Relaxed structures: R-3m KBiS2(10-11) on P42/mnm SnO2(100)

2 cells of KBiS2(10-11) on 4 of SnO2(100), with [1-210] along [01-2]; the film is strained by +3.3% and −3.6% in the plane and +0.1% along its normal. The learned potential PET-MAD placed the film on the substrate, for up to three pairs of terminations. DFT then relaxed up to 6 Å on each side of the interface, with the rest of the substrate held and the rest of the film rigid, and the same atoms of each slab alone.

The interface (12 Bi, 12 K, 64 O, 24 S and 32 Sn atoms), relaxed in r2SCAN+rVV10:
144
Lattice="6.4097 4.7519 0 -6.4097 4.7519 0 0 0 56" pbc="T T F"
O -0.001 1.725 7.587
O -3.206 6.477 7.587
O -0.001 6.477 7.587
O 3.204 6.477 7.587
Sn -1.603 2.321 8.622
Sn 1.601 2.321 8.622
Sn -1.604 7.073 8.622
Sn 1.601 7.073 8.622
O -3.205 3.425 9.481
O 0 3.425 9.481
O 3.205 3.425 9.481
O 0 8.177 9.481
O -4.809 5.725 10.139
O -1.604 5.725 10.139
O 1.601 5.725 10.139
O 4.806 5.725 10.139
Sn -0.001 0.005 11.023
Sn -3.206 4.757 11.023
Sn -0.001 4.757 11.023
Sn 3.203 4.757 11.023
O -4.809 3.822 11.931
O -1.604 3.822 11.931
O 1.601 3.822 11.931
O 4.806 3.822 11.931
O 0 1.451 12.482
O -3.205 6.203 12.482
O 0 6.203 12.482
O 3.205 6.203 12.482
Sn -1.602 2.376 13.395
Sn 1.602 2.376 13.395
Sn -1.602 7.128 13.395
Sn 1.602 7.128 13.395
O -3.205 3.299 14.319
O 0 3.3 14.319
O 3.205 3.299 14.319
O 0 8.052 14.319
O -4.807 5.676 14.848
O -1.602 5.676 14.848
O 1.602 5.675 14.848
O 4.807 5.676 14.848
Sn 0 0 15.771
Sn -3.205 4.752 15.771
Sn 0 4.752 15.771
Sn 3.205 4.752 15.771
O -4.807 3.828 16.695
O -1.602 3.828 16.695
O 1.602 3.828 16.695
O 4.807 3.828 16.695
O 0 1.452 17.224
O -3.205 6.204 17.224
O 0 6.204 17.224
O 3.205 6.204 17.224
Sn -1.602 2.376 18.147
Sn 1.602 2.376 18.147
Sn -1.602 7.128 18.147
Sn 1.602 7.128 18.147
O -3.205 3.299 19.071
O 0 3.3 19.071
O 3.205 3.299 19.071
O 0 8.052 19.071
O -4.807 5.676 19.6
O -1.602 5.676 19.6
O 1.602 5.675 19.6
O 4.807 5.676 19.6
Sn 0 0 20.523
Sn -3.205 4.752 20.523
Sn 0 4.752 20.523
Sn 3.205 4.752 20.523
O -4.803 3.835 21.43
O -1.602 3.838 21.446
O 1.605 3.805 21.424
O 4.8 3.804 21.425
O -0.034 1.429 22.012
O -3.209 6.172 21.988
O 0.021 6.185 21.986
O 3.221 6.213 21.994
Sn 1.593 2.344 22.875
Sn -1.624 2.436 22.937
Sn -1.6 7.086 22.875
Sn 1.632 7.172 22.898
O -0.018 8.103 23.702
O 3.195 3.313 23.753
O -3.206 3.404 23.849
O 0.032 3.351 23.77
O 1.618 5.754 24.349
O -4.82 5.818 24.474
O -1.587 5.804 24.479
O 4.793 5.82 24.468
Sn 0.015 4.724 25.238
Sn 3.189 4.677 25.206
Sn 0.02 9.441 25.184
Sn -3.212 4.751 25.539
O -4.912 3.832 26.189
O -1.488 3.878 26.249
O 4.809 3.971 26.177
O 1.622 4.275 26.413
S -3.3 6.261 27.583
Bi -0.815 6.88 27.7
K -0.893 2.604 28.439
S 5.696 4.28 28.955
K 2.605 4.438 29.035
S -0.311 5.309 29.877
S -3.483 2.761 30.25
Bi -2.932 5.195 31.141
Bi 0.284 7.83 31.164
S 0.853 0.881 31.994
S 3.994 3.204 32.073
K 0.946 3.886 32.713
K 4.162 6.188 32.761
S -2.179 4.474 33.665
S 1.026 6.849 33.665
Bi -4.869 4.701 34.588
Bi -1.664 7.077 34.588
S 2.059 2.555 35.518
S 5.263 4.931 35.518
K -1.046 3.147 36.349
K 2.159 5.523 36.349
S -4.147 3.737 37.18
S -0.942 6.113 37.18
Bi -3.632 6.341 38.104
Bi -0.427 8.717 38.104
S 0.091 1.819 39.033
S 3.296 4.195 39.033
K -3.014 2.41 39.864
K 0.191 4.786 39.864
S -2.91 5.377 40.696
S 0.295 7.753 40.696
Bi 0.81 0.852 41.619
Bi 4.015 3.228 41.619
S 1.328 3.458 42.549
S 4.533 5.834 42.549
K -1.771 4.097 43.351
K 1.437 6.46 43.423
S -1.647 7.08 44.176
S -4.865 4.717 44.328
Bi 5.333 4.987 45.145
Bi 1.96 2.55 45.182
S -0.627 2.818 45.945
S 2.606 5.209 46.31
K -0.557 5.76 46.879
K -3.681 3.49 47.106
S -3.538 6.45 47.743
S -0.388 8.747 47.7
Bi 3.611 3.988 48.392

The strained slab of R-3m KBiS2(10-11) alone (12 Bi, 12 K and 24 S atoms), relaxed in r2SCAN+rVV10:
48
Lattice="6.4097 4.7519 0 -6.4097 4.7519 0 0 0 33.6" pbc="T T F"
Bi -1.212 6.277 6.539
S -3.626 6.267 7.214
S -0.491 8.577 7.188
K -0.335 2.038 7.804
K 2.952 4.495 8.047
S -0.212 5.057 8.624
S -3.39 2.697 8.971
Bi 0.425 7.718 9.746
Bi -2.941 5.261 9.767
S 0.849 0.797 10.579
S 4.049 3.18 10.737
K 0.963 3.801 11.489
K 4.165 6.169 11.56
S -2.137 4.43 12.36
S 1.068 6.806 12.36
Bi -4.826 4.657 13.283
Bi -1.621 7.033 13.283
S 2.101 2.511 14.213
S 5.306 4.887 14.213
K -1.003 3.103 15.044
K 2.202 5.479 15.044
S -4.104 3.693 15.875
S -0.9 6.069 15.875
Bi -3.589 6.297 16.799
Bi -0.384 8.673 16.799
S 0.134 1.775 17.728
S 3.338 4.151 17.728
K -2.971 2.366 18.559
K 0.234 4.742 18.559
S -2.867 5.333 19.391
S 0.337 7.709 19.391
Bi 0.853 0.808 20.314
Bi 4.058 3.184 20.314
S 1.37 3.414 21.244
S 4.575 5.79 21.244
K -1.728 4.053 22.046
K 1.479 6.416 22.118
S -1.604 7.036 22.872
S -4.822 4.673 23.023
Bi 5.376 4.944 23.84
Bi 2.002 2.506 23.877
S -0.584 2.774 24.64
S 2.649 5.165 25.005
K -0.515 5.716 25.574
K -3.638 3.446 25.801
S -3.496 6.406 26.438
S -0.345 8.703 26.395
Bi 3.654 3.944 27.087
